Relaxed structures from a DFT study of interstitial H near the interface of Al2O3 on 4H-SiC(0001)

They can include metastable forms and reference structures, such as a clean host or a free molecule. Learned potentials proposed many of the starting structures, and made any amorphous part.

A periodic cell (Al100C150H9O162Si150, net moment 1 μB), relaxed in HSE06:
571
Lattice="10.6706 11.0892 0 -11.5242 11.0892 0 0.2194 0.2714 24.2736" pbc="T T T"
C -3.358 11.877 0.127
C 7.74 11.877 0.127
C -0.782 3.074 0.226
C -3.794 3.738 0.218
C -4.622 6.647 0.23
C 0.425 8.2 0.208
C -5.522 9.618 0.187
C 5.576 9.619 0.185
C -1.209 14.163 0.227
C -4.221 14.827 0.218
C -7.252 15.518 0.181
C 3.845 15.519 0.184
C -5.049 17.736 0.228
C 0 19.289 0.21
C 0.046 0.082 0.291
C -7.678 7.509 0.282
C 3.42 7.509 0.28
C -2.43 8.904 0.257
C -8.52 10.471 0.275
C 2.577 10.471 0.273
C -0.382 11.172 0.29
C -6.36 12.598 0.322
C 4.737 12.599 0.323
C -2.855 19.993 0.254
C 2.205 2.327 0.372
C 1.28 5.227 0.368
C -1.647 5.97 0.432
C 1.778 13.417 0.374
C 0.854 16.317 0.37
C -2.073 17.059 0.432
Si -2.501 2.512 0.796
Si -6.368 6.183 0.773
Si 4.729 6.182 0.77
Si -4.213 8.392 0.797
Si 6.886 8.393 0.793
Si -5.05 11.345 0.81
Si 6.048 11.345 0.809
Si -2.928 13.601 0.797
Si -5.926 14.35 0.85
Si 0.449 1.831 0.886
Si -3.376 5.44 0.909
Si 1.693 7.007 0.868
Si -7.187 9.202 0.908
Si 3.911 9.202 0.905
Si -10.233 9.89 0.887
Si 0.863 9.892 0.883
Si -2.107 10.672 0.859
Si 8.991 10.672 0.859
Si 0.022 12.921 0.886
Si 5.171 14.351 0.851
Si -3.802 16.529 0.908
Si 1.267 18.096 0.871
Si 2.625 4.045 1.002
Si -1.194 7.692 0.992
Si -8.044 12.152 0.988
Si 3.053 12.153 0.988
Si 2.199 15.136 1.005
Si -1.62 18.781 0.992
Si -0.4 4.732 1.058
Si -0.827 15.821 1.058
C -2.505 2.515 2.728
C -6.369 6.218 2.71
C 4.729 6.218 2.707
C -4.199 8.431 2.716
C 6.902 8.432 2.711
C -5.063 11.379 2.728
C 6.035 11.379 2.728
C -2.932 13.604 2.728
C 0.484 1.796 2.78
C 2.609 4.016 2.846
C -3.373 5.464 2.793
C 1.742 6.961 2.774
C -1.224 7.7 2.845
C -7.215 9.199 2.781
C 3.883 9.2 2.778
C -10.19 9.918 2.778
C 0.905 9.921 2.773
C -2.083 10.661 2.757
C 9.016 10.661 2.757
C -8.059 12.14 2.831
C 3.038 12.141 2.831
C 0.056 12.887 2.78
C -5.929 14.351 2.754
C 5.169 14.352 2.755
C -3.799 16.553 2.792
C 1.316 18.05 2.777
C -1.649 18.789 2.845
C -0.386 4.734 2.887
C 2.183 15.108 2.851
C -0.813 15.824 2.888
Si -1.235 1.296 3.395
Si -2.108 4.227 3.434
Si -5.087 4.99 3.391
Si 3.039 5.751 3.409
Si -2.944 7.197 3.409
Si -5.919 7.941 3.36
Si 5.182 7.942 3.351
Si -8.918 8.684 3.413
Si 2.178 8.687 3.404
Si -0.806 9.435 3.418
Si -3.788 10.155 3.379
Si 7.31 10.155 3.378
Si -6.76 10.904 3.416
Si 4.337 10.905 3.415
Si -9.775 11.64 3.42
Si 1.321 11.641 3.419
Si -1.662 12.385 3.395
Si -4.639 13.11 3.367
Si 6.459 13.11 3.367
Si -7.619 13.871 3.436
Si 3.479 13.872 3.437
Si -2.535 15.317 3.434
Si -5.513 16.078 3.389
Si 2.613 16.842 3.417
Si -3.37 18.286 3.408
Si -1.231 20.524 3.419
Si 0.903 3.503 3.462
Si 0.053 6.472 3.462
Si 0.477 14.594 3.463
Si -0.373 17.561 3.463
C -1.232 1.296 5.294
C 0.906 3.502 5.336
C -2.095 4.239 5.319
C 3.036 5.72 5.296
C 0.05 6.466 5.336
C -2.945 7.206 5.3
C -5.925 7.943 5.27
C 5.19 7.948 5.255
C -8.913 8.682 5.305
C 2.171 8.695 5.291
C -0.805 9.435 5.305
C -3.792 10.157 5.278
C 7.308 10.159 5.278
C -6.775 10.901 5.301
C 4.324 10.906 5.3
C -9.769 11.639 5.307
C 1.327 11.642 5.307
C -1.659 12.386 5.295
C -4.646 13.113 5.275
C 6.452 13.115 5.275
C -7.626 13.86 5.318
C 3.471 13.864 5.318
C 0.481 14.594 5.337
C -2.521 15.329 5.319
C -5.505 16.078 5.286
C 5.589 16.081 5.288
C 2.614 16.827 5.309
C -0.372 17.556 5.337
C -3.368 18.294 5.3
C -1.229 20.523 5.306
Si 0.475 1.777 5.937
Si 2.615 4.001 5.939
Si -0.383 4.737 5.945
Si -3.373 5.482 5.923
Si -6.35 6.227 5.924
Si 4.749 6.225 5.923
Si 1.76 6.961 5.946
Si -1.237 7.706 5.928
Si -4.224 8.437 5.917
Si 6.88 8.439 5.917
Si -7.202 9.174 5.921
Si 3.895 9.176 5.921
Si 0.9 9.919 5.931
Si -2.091 10.661 5.918
Si 9.009 10.661 5.918
Si -5.068 11.389 5.913
Si 6.03 11.39 5.913
Si -8.058 12.131 5.926
Si 3.038 12.135 5.925
Si 0.048 12.869 5.937
Si -2.949 13.607 5.927
Si 8.149 13.607 5.926
Si -5.914 14.354 5.919
Si 5.183 14.356 5.919
Si 2.19 15.098 5.938
Si -0.808 15.827 5.945
Si -3.798 16.571 5.923
Si 1.334 18.05 5.946
Si -1.66 18.795 5.928
Si 0.479 21.002 5.931
H 3.48 7.461 6.58
C 0.481 1.776 7.82
C 2.616 4.003 7.824
C -0.382 4.735 7.826
C -3.362 5.489 7.804
C 4.763 6.213 7.828
C 1.742 6.946 7.843
C -1.236 7.71 7.804
C -4.228 8.438 7.804
C 6.872 8.438 7.805
C -7.208 9.176 7.816
C 3.894 9.196 7.832
C 0.909 9.907 7.816
C -2.092 10.662 7.803
C 9.007 10.661 7.803
C -5.078 11.385 7.798
C 6.022 11.389 7.798
C -8.059 12.134 7.808
C 3.037 12.138 7.808
C 0.054 12.867 7.82
C -2.952 13.609 7.814
C 8.145 13.609 7.814
C -5.911 14.357 7.806
C 5.186 14.36 7.806
C 2.19 15.095 7.822
C -0.805 15.826 7.826
C -3.786 16.577 7.805
C 4.322 17.315 7.812
C 1.333 18.041 7.828
C -1.659 18.798 7.804
C 0.483 20.995 7.814
Si -0.815 3.002 8.435
Si -1.659 5.989 8.443
Si -2.523 8.935 8.436
Si 8.578 8.934 8.437
Si -0.375 11.135 8.434
Si -3.385 11.88 8.438
Si 7.715 11.881 8.438
Si -6.347 12.629 8.422
Si 4.751 12.632 8.422
Si -9.331 13.365 8.447
Si 1.766 13.369 8.446
Si -1.241 14.093 8.435
Si -7.195 15.58 8.443
Si 3.902 15.588 8.438
Si -2.083 17.078 8.443
Si 0.048 19.269 8.45
Si -0.801 22.222 8.433
Si 1.326 5.221 8.465
Si -4.638 6.712 8.452
Si 3.465 7.453 8.46
Si 0.468 8.182 8.455
Si -5.502 9.664 8.456
Si 5.602 9.669 8.462
Si -8.487 10.415 8.451
Si 2.608 10.423 8.456
Si -4.21 14.869 8.455
Si 6.887 14.869 8.454
Si 0.904 16.316 8.46
Si -5.058 17.801 8.457
Si 3.038 18.541 8.453
C -0.827 2.989 10.313
C -1.641 6.006 10.314
C -4.632 6.708 10.335
C 0.481 8.169 10.347
C -2.527 8.942 10.313
C 8.572 8.942 10.313
C -0.371 11.12 10.315
C -3.408 11.875 10.333
C 7.691 11.875 10.334
C -6.347 12.644 10.293
C 4.75 12.645 10.294
C -1.254 14.079 10.313
C -7.195 15.579 10.336
C 3.903 15.581 10.331
C -2.067 17.095 10.313
C -5.057 17.798 10.34
C 3.028 18.536 10.349
C 0.056 19.256 10.342
C -0.796 22.208 10.315
C 1.327 5.206 10.37
C 3.455 7.447 10.359
C -5.513 9.657 10.361
C 5.587 9.659 10.366
C -8.488 10.429 10.355
C 2.607 10.431 10.36
C -9.326 13.372 10.356
C 1.771 13.374 10.355
C -4.2 14.892 10.37
C 6.898 14.892 10.369
C 0.901 16.298 10.365
Si 0.474 1.764 10.897
Si 2.627 4.006 10.947
Si -0.413 4.728 10.94
Si 4.765 6.223 10.943
Si -2.101 10.66 10.902
Si 8.998 10.66 10.902
Si 0.047 12.855 10.897
Si -2.97 13.596 10.896
Si 8.128 13.596 10.896
Si -5.899 14.358 10.917
Si 5.199 14.36 10.915
Si 2.201 15.097 10.944
Si -0.838 15.817 10.938
Si 4.337 17.313 10.939
Si 0.48 20.974 10.949
Si -3.312 5.55 11.031
Si 1.751 6.924 10.968
Si -1.243 7.728 10.958
Si -4.224 8.425 10.992
Si 6.876 8.426 10.996
Si -7.221 9.169 10.953
Si 3.877 9.172 10.957
Si 0.905 9.886 10.953
Si -5.123 11.385 10.975
Si 5.976 11.388 10.977
Si -8.034 12.159 10.957
Si 3.063 12.162 10.958
Si -3.737 16.638 11.033
Si 1.326 18.013 10.964
Si -1.667 18.817 10.956
H 0.497 1.718 12.371
H 4.738 6.192 12.433
H 0.071 12.808 12.371
H 4.308 17.286 12.429
O -0.531 4.66 12.521
O -2.022 10.739 12.536
O 9.076 10.738 12.536
O -0.953 15.749 12.52
O 2.787 4.022 12.628
O 1.832 6.878 12.63
O -1.354 7.906 12.61
O -4.188 8.292 12.59
O 6.913 8.292 12.593
O -7.346 9.261 12.605
O 3.754 9.267 12.608
O 0.886 9.687 12.596
O -5.351 11.435 12.604
O 5.749 11.442 12.607
O -7.887 12.254 12.634
O 3.21 12.257 12.635
O -3.087 13.533 12.558
O 8.012 13.533 12.558
O -5.904 14.286 12.589
O 5.193 14.288 12.588
O 2.362 15.114 12.625
O 1.409 17.968 12.626
O -1.777 18.994 12.609
O 0.461 20.774 12.592
O -3.105 5.723 12.658
O -3.525 16.808 12.66
Al -2.988 7.431 13.549
Al -6.854 10.833 13.47
Al 4.243 10.838 13.472
Al -7.489 14.006 13.549
Al 3.61 14.009 13.547
Al -3.41 18.52 13.55
Al -1.732 4.09 13.664
Al 2.009 8.492 13.671
Al -0.939 9.44 13.684
Al -1.962 12.133 13.746
Al 9.137 12.131 13.747
Al 6.483 13.452 13.747
Al -2.159 15.184 13.662
Al 1.585 19.58 13.667
Al -1.361 20.528 13.682
Al -4.614 13.456 13.75
Al 2.554 5.42 13.932
Al 2.127 16.51 13.93
O -0.767 2.61 14.135
O -1.195 13.701 14.135
O -0.63 11.117 14.412
O 10.472 11.116 14.41
O -3.353 3.773 14.582
O -2.402 8.908 14.612
O -8.379 10.138 14.595
O 2.717 10.139 14.597
O -3.568 12.119 14.599
O 7.531 12.118 14.6
O -6.379 13.053 14.635
O 4.718 13.053 14.634
O -3.779 14.865 14.583
O -2.823 19.996 14.613
O 3.936 4.397 14.728
O 2.873 7.083 14.724
O 3.509 15.486 14.727
O 2.447 18.172 14.722
O 0.476 8.786 14.774
O 0.052 19.874 14.772
Al -10.015 11.033 14.875
Al 1.079 11.032 14.875
O -9.507 12.747 14.892
O 1.587 12.745 14.892
O 1.268 4.542 14.957
O 0.842 15.631 14.956
Al 0.706 2.79 15.061
O -1.324 5.209 15.055
O -5.957 10.483 15.14
O 5.139 10.486 15.141
Al 0.277 13.88 15.06
O -1.75 16.302 15.054
O -3.459 6.82 15.236
O -3.885 17.91 15.237
Al -3.133 5.138 15.718
Al -3.558 16.229 15.719
Al -4.415 11.188 15.778
Al 6.683 11.189 15.779
Al 0.146 5.482 15.979
Al -0.28 16.571 15.978
Al -7.283 9.621 16.064
Al 3.813 9.621 16.065
Al -2.946 8.385 16.217
Al -6.784 12.464 16.238
Al 4.313 12.464 16.238
Al -3.371 19.474 16.217
Al -7.084 15.478 16.416
Al 4.013 15.478 16.415
Al 2.835 7.164 16.481
Al 2.409 18.253 16.48
O -0.142 2.391 16.641
O 0.968 6.892 16.613
Al 0.371 8.621 16.6
O -10.52 10.671 16.626
O 0.576 10.671 16.627
O -0.57 13.481 16.641
O 0.543 17.981 16.613
Al -0.054 19.71 16.598
O -6.574 8.012 16.823
O 4.523 8.012 16.823
O -8.793 8.883 16.845
O 2.303 8.883 16.847
O -5.299 15.464 16.759
O 5.798 15.464 16.759
O -3.734 10.017 16.894
O 7.364 10.017 16.893
O -5.126 12.474 16.893
O 5.971 12.475 16.893
O -7.633 11.124 17.026
O 3.464 11.125 17.027
O -7.478 13.859 17.133
O 3.619 13.859 17.132
O -1.394 8.462 17.152
O -1.819 19.551 17.152
O -2.212 5.069 17.319
O 3.249 5.535 17.262
O -2.637 16.159 17.318
O 2.823 16.624 17.262
Al 0.232 0.944 17.566
O 0.347 4.705 17.636
Al -0.196 12.033 17.566
O -0.079 15.794 17.636
O -3.809 7.451 17.711
Al -4.678 14.038 17.695
Al 6.42 14.039 17.696
O -4.235 18.54 17.711
Al -1.06 3.57 17.755
Al -1.487 14.661 17.755
Al -9.181 10.439 17.858
Al 1.916 10.44 17.858
O -2.997 13.72 18.092
O 8.101 13.72 18.092
Al -5.472 7.785 18.201
Al 5.626 7.785 18.2
Al 1.88 5.165 18.415
Al -2.463 6.479 18.36
O -9.684 12.182 18.384
O 1.413 12.183 18.384
Al 1.454 16.254 18.414
Al -2.888 17.569 18.36
O -1.446 11.23 18.543
O 9.653 11.229 18.543
O 0.579 9.063 18.629
Al -8.249 13.195 18.574
Al 2.848 13.196 18.573
O 0.153 20.153 18.628
Al -3.971 10.314 18.681
Al 7.127 10.313 18.681
O -5.55 9.483 18.89
O 5.547 9.484 18.889
Al -1.201 9.067 18.977
Al -1.627 20.157 18.977
O -0.468 2.62 19.24
O 2.374 3.55 19.202
O -0.896 13.711 19.241
O 1.947 14.639 19.202
O -8.396 9.985 19.346
O 2.699 9.987 19.347
O -1.284 7.239 19.421
Al -2.378 12.552 19.401
Al 8.72 12.55 19.401
O -5.364 14.551 19.362
O 5.733 14.551 19.363
O -1.71 18.329 19.421
O -5.74 6.462 19.515
O 5.358 6.462 19.515
O -4.155 11.902 19.549
O 6.944 11.901 19.549
O -6.927 12.275 19.484
O 4.17 12.276 19.484
O -2.905 9.307 19.615
O 8.192 9.306 19.614
O 1.695 6.429 19.684
Al -6.789 10.465 19.677
Al 4.307 10.466 19.675
O 1.269 17.518 19.683
O -2.97 5.515 19.767
Al 1.779 8.419 19.842
O -3.395 16.605 19.767
Al 1.353 19.508 19.842
Al -4.626 5.118 19.948
Al -5.052 16.208 19.947
Al 1.009 2.836 20.119
Al 0.582 13.926 20.119
Al -5.609 13.141 20.457
Al 5.486 13.142 20.457
O -7.726 8.121 20.622
O 3.372 8.121 20.619
Al -1.672 6.293 20.926
Al -2.098 17.382 20.926
O -0.892 9.698 20.969
O -1.318 20.787 20.966
Al -6.671 6.887 21.062
Al 4.426 6.887 21.061
O -10.01 12.457 21.053
O 1.087 12.458 21.053
O 0.678 4.177 21.199
O -1.913 12.245 21.204
O 9.186 12.245 21.205
O 0.253 15.266 21.2
Al 1.503 5.809 21.428
Al -2.584 9.19 21.415
Al 8.515 9.189 21.414
O -6.591 10.319 21.441
O 4.507 10.32 21.44
Al 1.078 16.898 21.429
O 1.367 9.09 21.526
Al -0.376 11.353 21.5
Al 10.723 11.352 21.501
O 0.94 20.181 21.527
O 3.422 5.469 21.609
O -7.106 13.642 21.613
O 3.99 13.643 21.613
O 2.995 16.558 21.61
O -0.077 6.844 21.733
O -2.819 7.401 21.716
O -0.502 17.933 21.733
O -3.245 18.49 21.715
O -4.653 5.147 21.785
O -4.322 13.429 21.793
O 6.775 13.429 21.793
O -5.079 16.236 21.784
O -5.373 7.872 21.86
O 5.725 7.872 21.858
O -1.853 4.697 22.019
Al -8.073 9.327 22.05
Al 3.024 9.327 22.048
O -3.837 10.358 21.973
O 7.262 10.357 21.973
O -2.279 15.786 22.019
Al -8.542 12.53 22.136
Al 2.554 12.532 22.137
Al -3.271 12.03 22.384
Al 7.827 12.03 22.384
Al -3.442 3.957 22.524
Al -0.014 8.528 22.529
Al -5.352 9.591 22.496
Al 5.746 9.591 22.494
Al -3.868 15.047 22.524
Al -0.438 19.616 22.531
Al -4.214 6.784 22.575
Al -7.584 15.152 22.624
Al 3.513 15.153 22.627
Al -4.64 17.873 22.573
Al -0.26 4.216 22.742
Al -0.686 15.307 22.743
O -8.339 10.961 23.049
O 2.757 10.963 23.047
O -7.565 8.058 23.146
O 3.532 8.058 23.143
O -1.744 9.144 23.133
O -2.168 20.233 23.131
O 2.608 2.814 23.192
O 1.223 5.264 23.229
O -11.142 11.435 23.152
O -0.047 11.44 23.151
O 2.182 13.904 23.194
O 0.797 16.353 23.23
H -6.166 12.864 23.503
H 4.931 12.866 23.503
H -1.376 6.288 23.618
H -1.802 17.378 23.617
